Relaxed structures from a DFT study of perovskite SrTiO3 with 1 Ce for Ti in 4 formula units; stress-free

They can include metastable forms, forms that only their symmetry keeps from distorting, and reference structures, such as a clean host or a free molecule. Many lattices were held, and may come from another functional. Learned potentials proposed many of the starting structures, and made any amorphous part.

A crystal, started in the perovskite structure (1 Ce, 12 O, 4 Sr and 3 Ti atoms), relaxed in PBEsol with the lattice free:
20
Lattice="3.9735 3.9738 0.0071 3.9655 -3.9658 0.0075 -0.0148 0.0004 -8.1886" pbc="T T T"
O 3.81 2.384 -6.47
O 5.517 -0.119 -6.424
Ce 1.95 -1.946 -6.145
O 4.086 -2.476 -5.989
Ti 5.925 -1.938 -5.957
O 2.477 0.147 -5.973
O 6.086 -1.739 -4.135
O 5.786 1.773 -3.954
Sr 3.948 0.049 -3.898
Sr 7.861 0.066 -3.883
O 3.963 -1.956 -2.267
O 1.952 0.012 -2.291
Ti 1.876 -1.858 -2.054
Ti 5.824 -1.89 -1.926
O 5.925 -0.001 -1.879
O 3.957 2.016 -1.924
O 2.205 -1.786 -0.183
O 1.791 1.763 -0.16
Sr 7.801 0.104 -0.082
Sr 3.852 0.167 -0.064

A crystal, started in the perovskite structure (1 Ce, 12 O, 4 Sr and 3 Ti atoms), relaxed in r2SCAN+rVV10 with the lattice free:
20
Lattice="3.9789 3.9773 0.0031 3.97 -3.9685 0.011 -0.0142 0.0081 -8.2086" pbc="T T T"
O 5.483 -0.11 -6.392
O 3.809 2.441 -6.428
Ce 1.95 -1.942 -6.161
O 4.087 -2.471 -6.023
Ti 5.93 -1.933 -5.973
O 2.477 0.162 -6.017
O 6.071 -1.762 -4.139
O 5.809 1.807 -3.965
Sr 3.957 0.046 -3.925
Sr 7.881 0.058 -3.912
O 1.948 0.013 -2.27
O 3.97 -1.948 -2.242
Ti 1.885 -1.87 -2.061
Ti 5.844 -1.894 -1.933
O 5.946 0.003 -1.908
O 3.963 2.007 -1.95
O 2.17 -1.805 -0.182
O 1.817 1.804 -0.158
Sr 3.871 0.138 -0.083
Sr 7.837 0.096 -0.094

A crystal, started in the perovskite structure (1 Ce, 12 O, 4 Sr and 3 Ti atoms), relaxed in LDA with the lattice free:
20
Lattice="3.9358 3.9362 0.005 3.9178 -3.9182 0.0165 -0.0219 0.0118 -8.1095" pbc="T T T"
O 3.759 2.388 -6.419
O 5.422 -0.105 -6.344
Ce 1.921 -1.914 -6.082
O 4.035 -2.471 -5.926
Ti 5.851 -1.906 -5.902
O 2.475 0.159 -5.917
O 6.008 -1.71 -4.077
Sr 3.908 0.055 -3.858
O 5.716 1.771 -3.911
Sr 7.778 0.071 -3.837
O 1.922 0.03 -2.258
O 3.906 -1.92 -2.236
Ti 1.866 -1.845 -2.029
Ti 5.771 -1.867 -1.904
O 5.858 0.025 -1.858
O 3.904 2.007 -1.902
O 2.181 -1.756 -0.173
Sr 7.73 0.112 -0.088
Sr 3.816 0.168 -0.068
O 1.769 1.76 -0.145
